Relaxed point defects in CuInO2 (R-3m)

Each is one defect in a periodic cell, named by the atoms that it adds and removes. Nearby atoms may have rearranged, and its site needn't be the most stable one. Unless it was free, the lattice is the bulk crystal's, which may come from another functional.

Cu in place of one O atom (Cu17In16O31, charge +1), loosely relaxed in r2SCAN:
64
Lattice="6.6149 -3.8191 -5.7724 0 7.6382 -5.7724 6.6149 3.8191 5.7724" pbc="T T T"
In 6.611 -0.023 -8.605
In 3.302 5.728 -8.608
In 9.932 5.735 -8.611
O 6.612 1.924 -7.595
O 5.024 4.759 -7.644
O 8.209 4.774 -7.635
Cu 6.55 -2.767 -5.754
Cu 3.306 1.908 -5.769
Cu 6.593 1.943 -5.756
Cu 9.926 1.911 -5.766
Cu 5.061 4.751 -5.797
Cu 8.146 4.786 -5.791
Cu 6.639 7.589 -5.789
O 4.97 4.772 -3.958
O 8.261 4.777 -3.954
O 4.883 -0.903 -3.929
O 8.339 -0.916 -3.943
O 3.31 1.912 -3.931
O 6.609 1.909 -3.922
O 9.922 1.916 -3.933
O 1.645 4.732 -3.917
O 11.589 4.729 -3.929
O 3.316 7.653 -3.91
O 6.625 7.657 -3.946
O 9.917 7.654 -3.927
In 6.615 -1.918 -3.045
In 1.654 0.95 -2.879
In 8.268 0.963 -2.854
In 11.575 0.952 -2.877
In 3.334 3.812 -2.877
In 6.618 3.823 -2.879
In 9.903 3.817 -2.883
In 1.675 6.679 -2.858
In 4.982 6.684 -2.902
In 8.263 6.684 -2.894
In 11.569 6.678 -2.909
In 4.961 0.966 -2.828
In 6.622 9.567 -2.843
O 6.619 -0.057 -1.856
O 3.293 0.005 -1.789
O 9.93 0.007 -1.804
O 1.665 2.865 -1.804
O 4.973 2.879 -1.8
O 8.267 2.873 -1.808
O 11.56 2.868 -1.791
O 3.317 5.729 -1.829
O 6.62 5.733 -1.823
O 9.931 5.732 -1.834
O 4.978 8.589 -1.797
O 8.268 8.582 -1.784
Cu 3.268 0.024 0.038
Cu 9.922 0.017 0.019
Cu 1.672 2.866 0.016
Cu 5.008 2.894 0.032
Cu 8.246 2.877 0.025
Cu 11.519 2.903 0.031
Cu 6.611 5.726 0.01
Cu 8.256 8.53 0.037
Cu 5.023 8.562 0.024
Cu 6.715 10.354 0.661
O 6.615 5.728 1.847
O 4.982 2.865 1.866
O 8.259 2.861 1.862
O 6.616 3.872 4.062

Cu in place of one O atom (Cu17In16O31, charge -1), loosely relaxed in r2SCAN:
64
Lattice="6.6149 -3.8191 -5.7724 0 7.6382 -5.7724 6.6149 3.8191 5.7724" pbc="T T T"
In 6.615 -0.043 -8.584
In 3.303 5.727 -8.587
In 9.927 5.728 -8.588
O 5.019 4.75 -7.651
O 8.211 4.749 -7.651
O 6.616 1.906 -7.581
Cu 3.308 1.946 -5.783
Cu 6.617 1.974 -5.754
Cu 9.923 1.951 -5.785
Cu 5.044 4.714 -5.813
Cu 8.187 4.712 -5.813
Cu 6.613 7.612 -5.801
Cu 6.626 -2.988 -5.635
O 4.964 4.752 -3.971
O 8.262 4.752 -3.97
O 6.615 7.661 -3.956
O 4.814 -0.885 -3.938
O 8.414 -0.883 -3.937
O 3.312 1.906 -3.948
O 6.615 1.911 -3.923
O 9.919 1.905 -3.949
O 1.674 4.658 -3.921
O 11.553 4.652 -3.923
O 3.317 7.659 -3.927
O 9.911 7.658 -3.923
In 6.615 -1.941 -3.167
In 4.958 0.951 -2.851
In 6.614 3.816 -2.887
In 1.64 6.668 -2.941
In 4.968 6.67 -2.935
In 8.26 6.668 -2.933
In 11.586 6.665 -2.936
In 8.272 0.95 -2.849
In 3.332 3.793 -2.844
In 9.896 3.791 -2.845
In 6.615 9.559 -2.783
O 6.613 -0.084 -1.87
O 3.28 0.014 -1.786
O 9.953 0.014 -1.783
O 1.671 2.832 -1.796
O 11.56 2.831 -1.795
O 4.985 2.864 -1.788
O 8.246 2.862 -1.789
O 3.304 5.743 -1.848
O 6.614 5.73 -1.841
O 9.923 5.74 -1.846
O 4.957 8.541 -1.8
O 8.271 8.543 -1.798
Cu 3.252 0.081 0.03
Cu 9.976 0.07 0.034
Cu 1.693 2.773 0.026
Cu 5.032 2.839 0.046
Cu 8.2 2.836 0.045
Cu 11.539 2.771 0.026
Cu 6.615 5.728 -0.005
Cu 4.933 8.398 0.02
Cu 8.296 8.413 0.022
Cu 6.602 10.074 0.745
O 6.616 5.711 1.83
O 4.994 2.836 1.88
O 8.237 2.835 1.878
In 4.967 4.76 2.884
In 8.265 4.76 2.882
O 6.618 3.873 4.063

Cu in place of one In atom (Cu17In15O32, charge -2), relaxed in r2SCAN:
64
Lattice="6.6149 -3.8191 -5.7724 0 7.6382 -5.7724 6.6149 3.8191 5.7724" pbc="T T T"
O 6.615 3.818 -9.723
O 6.612 1.915 -7.586
O 4.971 4.774 -7.629
O 8.258 4.773 -7.627
Cu 4.927 4.781 -5.795
Cu 8.318 4.784 -5.794
Cu 3.303 7.636 -5.773
Cu 6.595 1.929 -5.74
O 3.283 1.891 -3.959
O 9.941 1.895 -3.958
O 4.88 4.795 -3.989
O 8.359 4.806 -3.989
O 6.613 7.646 -3.952
O 4.959 -0.936 -3.941
O 8.271 -0.935 -3.943
O 6.611 1.933 -3.919
O 1.64 4.771 -3.941
O 11.588 4.772 -3.94
O 3.304 7.644 -3.94
O 9.924 7.647 -3.94
In 6.616 -1.895 -2.905
In 1.657 0.957 -2.892
In 4.979 1.012 -2.878
In 8.247 1.015 -2.879
In 11.567 0.957 -2.891
In 3.351 3.812 -2.893
Cu 6.613 3.818 -2.885
In 9.877 3.814 -2.89
In 4.986 6.619 -2.903
In 8.241 6.622 -2.9
In 1.654 6.675 -2.888
In 11.574 6.677 -2.89
In 6.613 9.526 -2.876
O 6.613 5.701 -1.852
O 3.302 -0.014 -1.833
O 6.615 -0.011 -1.833
O 9.922 -0.012 -1.834
O 4.868 2.826 -1.789
O 8.349 2.836 -1.791
O 1.64 2.861 -1.837
O 11.586 2.862 -1.835
O 3.287 5.736 -1.83
O 9.943 5.741 -1.829
O 4.958 8.567 -1.834
O 8.268 8.569 -1.834
Cu 6.615 0.001 -0.006
Cu 9.924 -0.001 0
Cu 4.905 2.839 0.014
Cu 8.308 2.845 0.014
Cu 1.657 2.867 -0.003
Cu 11.573 2.866 -0.002
Cu 3.307 5.726 -0.007
Cu 6.612 5.7 -0.031
Cu 9.922 5.728 -0.007
Cu 4.962 8.59 -0.001
Cu 8.267 8.59 -0.001
O 4.969 2.858 1.848
O 8.257 2.859 1.847
O 6.611 5.716 1.813
In 3.307 1.907 2.884
In 9.92 1.909 2.884
In 6.614 7.636 2.885
O 6.613 3.815 3.939
Cu 6.614 3.818 5.767

Cu in place of one In atom (Cu17In15O32, charge -1, atomic moments summing to 1 μB), loosely relaxed in r2SCAN:
64
Lattice="6.6149 -3.8191 -5.7724 0 7.6382 -5.7724 6.6149 3.8191 5.7724" pbc="T T T"
O 6.614 3.821 -9.72
In 4.96 2.864 -8.655
O 6.615 1.919 -7.577
O 4.963 4.781 -7.609
O 8.263 4.778 -7.616
Cu 4.966 -0.956 -5.778
Cu 4.955 4.774 -5.77
Cu 8.276 4.776 -5.779
Cu 6.613 2.054 -5.731
O 3.291 1.899 -3.952
O 4.955 4.754 -3.955
O 8.29 4.768 -3.967
O 4.965 -0.927 -3.944
O 8.263 -0.926 -3.943
O 9.931 1.901 -3.949
O 6.611 2.061 -3.896
O 1.649 4.773 -3.943
O 11.581 4.776 -3.941
O 3.31 7.633 -3.941
O 6.613 7.628 -3.945
O 9.92 7.637 -3.941
In 6.612 -1.898 -2.895
In 4.978 1.012 -2.878
In 8.244 1.014 -2.879
In 3.346 3.813 -2.888
Cu 6.614 3.818 -2.886
In 9.879 3.817 -2.892
In 4.984 6.618 -2.898
In 8.245 6.62 -2.902
In 1.654 6.68 -2.885
In 6.612 9.524 -2.885
O 6.616 5.573 -1.879
O 3.307 -0.004 -1.834
O 6.613 0.001 -1.838
O 9.915 -0.001 -1.834
O 1.643 2.857 -1.838
O 4.935 2.864 -1.812
O 8.272 2.878 -1.821
O 11.578 2.859 -1.839
O 3.294 5.731 -1.831
O 9.935 5.734 -1.831
O 4.961 8.558 -1.835
O 8.263 8.559 -1.837
Cu 3.306 -0.001 -0.001
Cu 6.614 -0.003 -0.005
Cu 9.923 -0.002 -0.002
Cu 1.65 2.863 -0.004
Cu 4.953 2.858 0
Cu 8.274 2.861 -0.006
Cu 6.616 5.575 -0.045
Cu 3.306 5.727 -0.004
Cu 9.921 5.728 -0.005
Cu 4.963 8.593 -0.002
Cu 8.264 8.593 -0.004
O 4.963 2.853 1.837
O 8.262 2.851 1.833
O 6.611 5.711 1.801
In 3.306 1.907 2.883
In 9.922 1.908 2.883
In 4.954 4.769 2.878
In 8.27 4.768 2.877
In 6.614 7.637 2.882
O 6.613 3.809 3.936
Cu 6.614 3.817 5.767

In in place of one O atom (Cu16In17O31, charge +1), loosely relaxed in r2SCAN:
64
Lattice="6.6149 -3.8191 -5.7724 0 7.6382 -5.7724 6.6149 3.8191 5.7724" pbc="T T T"
O 6.614 1.935 -7.634
O 4.964 4.756 -7.612
O 8.269 4.76 -7.608
Cu 4.949 -0.945 -5.762
Cu 8.277 -0.949 -5.763
Cu 6.614 1.911 -5.783
Cu 2.043 4.547 -5.764
Cu 11.172 4.538 -5.77
Cu 4.886 4.738 -5.783
Cu 8.349 4.744 -5.779
Cu 6.617 7.561 -5.813
Cu 3.242 1.954 -5.708
Cu 9.99 1.957 -5.709
Cu 3.282 7.616 -5.748
Cu 9.95 7.609 -5.745
Cu 6.615 -2.8 -5.626
O 4.85 -0.886 -3.954
O 8.38 -0.885 -3.955
O 6.615 7.623 -3.974
O 3.304 1.92 -3.887
O 6.614 1.892 -3.95
O 9.93 1.92 -3.887
O 1.726 4.749 -3.905
O 4.939 4.744 -3.947
O 8.289 4.746 -3.944
O 11.502 4.744 -3.908
O 3.294 7.613 -3.927
O 9.936 7.61 -3.925
In 6.616 -1.979 -3.094
In 3.303 -1.906 -2.882
In 1.653 0.952 -2.862
In 11.579 0.954 -2.859
In 6.614 3.802 -2.91
In 4.977 6.654 -2.917
In 8.251 6.655 -2.914
In 6.618 9.52 -2.912
In 4.969 0.94 -2.836
In 8.262 0.939 -2.839
In 3.342 3.791 -2.793
In 9.887 3.79 -2.793
In 1.73 6.662 -2.782
In 11.497 6.656 -2.778
O 6.615 -0.107 -1.872
O 3.285 -0.005 -1.795
O 9.947 -0.004 -1.792
O 5.002 2.848 -1.786
O 8.229 2.845 -1.79
O 1.627 2.872 -1.807
O 11.602 2.874 -1.804
O 3.362 5.717 -1.763
O 6.613 5.707 -1.838
O 9.865 5.714 -1.762
O 4.927 8.543 -1.833
O 8.306 8.543 -1.828
Cu 5.042 2.885 0.04
Cu 8.191 2.885 0.035
Cu 6.615 5.706 -0.002
In 6.598 9.969 0.175
O 6.616 5.718 1.834
O 4.998 2.871 1.867
O 8.237 2.869 1.862
In 3.313 1.916 2.89
In 6.614 7.626 2.868
O 6.617 3.891 4.086

In in place of one O atom (Cu16In17O31, charge +3), loosely relaxed in r2SCAN:
64
Lattice="6.6149 -3.8191 -5.7724 0 7.6382 -5.7724 6.6149 3.8191 5.7724" pbc="T T T"
In 3.306 5.708 -8.603
In 9.923 5.712 -8.608
In 8.368 2.792 -8.44
O 6.606 1.918 -7.594
O 5.058 4.746 -7.645
O 8.179 4.753 -7.639
Cu 6.518 -2.17 -6.303
Cu 5.117 4.761 -5.793
Cu 8.133 4.774 -5.791
Cu 6.57 1.936 -5.747
Cu 6.658 7.541 -5.748
Cu 3.232 7.612 -5.707
Cu 9.96 7.646 -5.736
O 4.983 4.76 -3.965
O 8.258 4.761 -3.962
O 4.909 -0.928 -3.903
O 8.307 -0.942 -3.922
O 3.327 1.883 -3.916
O 6.605 1.891 -3.916
O 9.914 1.892 -3.932
O 1.66 4.773 -3.907
O 11.581 4.776 -3.919
O 3.267 7.604 -3.876
O 6.628 7.606 -3.928
O 9.956 7.619 -3.9
In 6.614 -1.823 -2.912
In 3.355 3.787 -2.907
In 6.622 3.803 -2.866
In 9.884 3.79 -2.91
In 8.259 6.648 -2.88
In 4.992 6.653 -2.889
In 6.615 9.511 -2.939
In 4.966 0.965 -2.792
In 8.265 0.973 -2.83
In 11.489 6.624 -2.735
O 3.281 -0.022 -1.763
O 6.627 -0.013 -1.797
O 9.936 -0.011 -1.793
O 1.659 2.859 -1.799
O 4.961 2.87 -1.792
O 8.281 2.867 -1.792
O 11.576 2.86 -1.782
O 3.392 5.653 -1.791
O 6.623 5.712 -1.806
O 9.875 5.659 -1.785
O 4.979 8.582 -1.799
O 8.258 8.573 -1.787
Cu 4.933 2.882 0.032
Cu 8.3 2.877 0.036
Cu 1.805 2.955 0.031
Cu 3.374 5.626 0.024
Cu 9.909 5.632 0.039
Cu 6.611 5.702 0.021
Cu 8.268 8.537 0.036
Cu 4.978 8.587 0.023
Cu 11.344 3.018 0.052
In 6.741 10.716 0.336
O 4.959 2.837 1.859
O 8.272 2.841 1.867
O 6.613 5.705 1.862
In 4.925 4.748 2.844
In 8.302 4.753 2.855
In 6.616 7.62 2.892
O 6.622 3.836 4.037

In in place of one O atom (Cu16In17O31, charge -1), loosely relaxed in r2SCAN:
64
Lattice="6.6149 -3.8191 -5.7724 0 7.6382 -5.7724 6.6149 3.8191 5.7724" pbc="T T T"
In 3.32 5.706 -8.642
In 9.91 5.706 -8.644
In 5.059 2.829 -8.506
In 8.171 2.833 -8.506
O 4.999 4.828 -7.614
O 8.234 4.83 -7.614
O 6.616 1.676 -7.399
Cu 6.618 -2.538 -5.848
Cu 1.861 4.635 -5.765
Cu 11.348 4.599 -5.768
Cu 4.949 4.823 -5.794
Cu 8.283 4.824 -5.793
Cu 6.616 7.486 -5.808
Cu 3.303 1.921 -5.744
Cu 9.928 1.918 -5.744
Cu 3.177 7.567 -5.717
Cu 10.054 7.565 -5.714
Cu 6.618 1.672 -5.6
O 4.788 -0.818 -3.954
O 8.444 -0.816 -3.955
O 4.958 4.747 -3.954
O 8.271 4.749 -3.953
O 6.616 7.621 -3.97
O 3.336 1.895 -3.913
O 9.896 1.893 -3.913
O 1.708 4.684 -3.92
O 11.517 4.673 -3.924
O 3.237 7.585 -3.901
O 9.992 7.586 -3.897
O 6.619 1.873 -3.799
In 6.617 -1.984 -3.27
In 3.325 3.796 -2.851
In 6.616 3.812 -2.891
In 4.943 6.657 -2.93
In 8.287 6.658 -2.926
In 6.615 9.526 -2.851
In 4.954 0.926 -2.754
In 8.28 0.924 -2.752
In 9.904 3.795 -2.85
O 6.616 -0.151 -1.865
O 6.614 5.72 -1.851
O 3.252 -0.026 -1.767
O 9.981 -0.026 -1.763
O 1.668 2.828 -1.83
O 11.561 2.827 -1.829
O 4.974 2.877 -1.79
O 8.259 2.875 -1.789
O 3.311 5.717 -1.799
O 9.921 5.717 -1.798
O 4.927 8.523 -1.837
O 8.301 8.527 -1.836
Cu 4.98 2.87 0.027
Cu 8.249 2.871 0.027
Cu 1.764 2.98 -0.008
Cu 11.467 2.978 -0.007
Cu 6.611 5.708 -0.025
In 6.593 10.318 0.367
O 4.975 2.814 1.846
O 8.256 2.814 1.846
O 6.614 5.71 1.795
In 8.283 4.749 2.849
In 4.949 4.748 2.851
In 6.614 7.584 2.88
O 6.618 3.909 3.926

In in place of one O atom (Cu16In17O31, charge +2, atomic moments summing to 0.9 μB), loosely relaxed in r2SCAN:
64
Lattice="6.6149 -3.8191 -5.7724 0 7.6382 -5.7724 6.6149 3.8191 5.7724" pbc="T T T"
In 6.617 -0.017 -8.641
In 3.307 5.73 -8.598
In 9.925 5.73 -8.602
In 4.863 2.817 -8.471
In 8.373 2.818 -8.469
O 5.054 4.773 -7.652
O 8.18 4.773 -7.652
O 6.617 1.934 -7.603
Cu 6.605 -2.351 -5.898
Cu 6.617 1.939 -5.754
Cu 1.711 4.678 -5.751
Cu 11.512 4.671 -5.758
Cu 5.098 4.815 -5.805
Cu 8.132 4.815 -5.805
Cu 6.614 7.493 -5.811
Cu 3.249 7.647 -5.705
Cu 9.983 7.648 -5.704
O 4.978 4.766 -3.969
O 8.254 4.767 -3.969
O 6.616 7.618 -3.976
O 4.82 -0.869 -3.943
O 8.41 -0.868 -3.944
O 3.316 1.895 -3.91
O 6.618 1.897 -3.921
O 9.922 1.894 -3.909
O 1.678 4.774 -3.904
O 11.555 4.77 -3.909
O 3.281 7.619 -3.88
O 9.951 7.62 -3.878
In 6.616 -1.891 -3.144
In 1.673 0.948 -2.875
In 11.564 0.947 -2.876
In 3.354 3.793 -2.894
In 6.618 3.805 -2.878
In 9.882 3.793 -2.895
In 4.99 6.66 -2.906
In 8.242 6.66 -2.903
In 4.97 0.956 -2.801
In 8.265 0.957 -2.803
O 6.616 -0.099 -1.869
O 3.28 0 -1.754
O 9.955 -0.001 -1.754
O 1.668 2.88 -1.806
O 4.972 2.868 -1.793
O 8.267 2.868 -1.793
O 11.568 2.879 -1.805
O 3.393 5.673 -1.777
O 6.616 5.716 -1.813
O 9.844 5.671 -1.779
O 4.973 8.568 -1.816
O 8.26 8.565 -1.81
Cu 4.957 2.888 0.034
Cu 8.29 2.893 0.034
Cu 1.844 2.979 0.011
Cu 11.383 2.983 0.011
Cu 9.878 5.65 0.044
Cu 3.38 5.654 0.046
Cu 6.616 5.706 0.021
In 6.601 10.487 0.313
O 4.973 2.859 1.867
O 8.264 2.861 1.867
O 6.618 5.717 1.86
In 6.62 1.885 2.832
O 6.618 3.87 4.062

In in place of one Cu atom (Cu15In17O32, charge +2), loosely relaxed in r2SCAN:
64
Lattice="6.6149 -3.8191 -5.7724 0 7.6382 -5.7724 6.6149 3.8191 5.7724" pbc="T T T"
O 6.623 3.863 -9.703
In 6.606 5.731 -8.445
O 6.606 1.906 -7.619
O 4.923 4.73 -7.586
O 8.296 4.752 -7.576
In 6.817 -2.945 -5.776
Cu 4.973 -0.989 -5.756
Cu 3.321 1.931 -5.793
Cu 6.614 1.911 -5.786
Cu 1.699 4.688 -5.757
Cu 4.902 4.664 -5.763
Cu 8.313 4.719 -5.749
O 3.331 1.914 -3.967
O 6.615 1.891 -3.956
O 9.909 1.91 -3.952
O 3.272 7.636 -3.979
O 9.925 7.632 -3.963
O 4.996 -0.987 -3.93
O 8.237 -0.975 -3.941
O 11.563 4.743 -3.945
O 1.66 4.757 -3.93
O 4.956 4.753 -3.945
O 8.268 4.756 -3.93
O 6.615 7.636 -3.93
In 4.966 0.962 -2.882
In 8.264 0.963 -2.878
In 3.32 3.815 -2.889
In 6.612 3.807 -2.883
In 9.911 3.812 -2.876
In 1.662 6.666 -2.869
In 4.96 6.666 -2.911
In 8.264 6.667 -2.892
In 11.559 6.662 -2.914
In 3.312 9.532 -2.873
In 9.909 9.521 -2.879
In 6.613 9.513 -2.844
O 3.275 0.003 -1.858
O 6.614 0.031 -1.799
O 9.93 -0.003 -1.846
O 1.642 2.83 -1.82
O 11.598 2.82 -1.804
O 4.949 2.855 -1.819
O 8.272 2.851 -1.825
O 3.308 5.718 -1.832
O 6.607 5.716 -1.841
O 9.926 5.717 -1.84
O 4.943 8.561 -1.83
O 8.274 8.569 -1.811
Cu 3.227 0.006 -0.031
Cu 9.918 -0.001 -0.015
Cu 6.637 0.051 0.026
Cu 8.244 2.793 -0.003
Cu 4.959 2.858 0.007
Cu 1.71 2.955 0.005
Cu 3.306 5.735 -0.006
Cu 6.604 5.739 -0.019
Cu 4.9 8.488 -0.002
O 4.97 2.833 1.836
O 8.252 2.813 1.822
O 6.606 5.739 1.809
In 8.285 4.756 2.73
In 4.941 4.757 2.799
In 6.609 7.64 2.86
O 6.628 3.848 3.932

In in place of one Cu atom (Cu15In17O32, charge +1, atomic moments summing to 0.9 μB), loosely relaxed in r2SCAN:
64
Lattice="6.6149 -3.8191 -5.7724 0 7.6382 -5.7724 6.6149 3.8191 5.7724" pbc="T T T"
O 6.615 3.824 -9.66
In 8.269 2.843 -8.637
In 9.925 5.717 -8.642
In 6.604 5.726 -8.487
O 6.606 1.89 -7.597
O 4.923 4.737 -7.577
O 8.292 4.756 -7.571
In 6.816 -2.942 -5.78
Cu 3.324 1.917 -5.791
Cu 6.615 1.904 -5.769
Cu 1.695 4.695 -5.767
Cu 4.903 4.683 -5.756
Cu 8.303 4.737 -5.748
O 3.329 1.905 -3.968
O 9.907 1.904 -3.957
O 3.277 7.633 -3.963
O 9.924 7.628 -3.953
O 4.979 -0.977 -3.921
O 8.259 -0.957 -3.912
O 6.615 1.894 -3.941
O 11.566 4.745 -3.948
O 1.655 4.764 -3.943
O 4.957 4.754 -3.939
O 8.267 4.756 -3.93
O 6.614 7.633 -3.931
In 4.96 0.95 -2.878
In 8.27 0.954 -2.87
In 3.31 3.813 -2.899
In 6.613 3.809 -2.881
In 9.916 3.809 -2.883
In 4.955 6.669 -2.909
In 8.266 6.668 -2.892
In 11.564 6.659 -2.899
In 6.61 9.519 -2.863
In 9.914 9.528 -2.877
O 3.272 0.004 -1.85
O 6.612 0.022 -1.797
O 9.942 0.001 -1.834
O 1.665 2.848 -1.839
O 11.578 2.833 -1.828
O 4.951 2.855 -1.832
O 8.27 2.851 -1.831
O 3.308 5.717 -1.834
O 6.607 5.721 -1.845
O 9.923 5.715 -1.839
O 4.945 8.561 -1.83
O 8.271 8.569 -1.821
Cu 3.228 0.016 -0.02
Cu 6.634 0.04 0.025
Cu 9.924 0.002 -0.006
Cu 8.257 2.791 -0.01
Cu 11.578 2.843 0.009
Cu 4.951 2.852 -0.008
Cu 1.746 2.969 0.012
Cu 3.299 5.722 -0.009
Cu 6.609 5.765 -0.024
Cu 4.902 8.488 -0.003
O 4.954 2.828 1.817
O 8.265 2.813 1.812
O 6.609 5.744 1.802
In 4.948 4.754 2.803
In 8.278 4.755 2.753
In 6.614 7.636 2.873
O 6.616 3.814 3.883
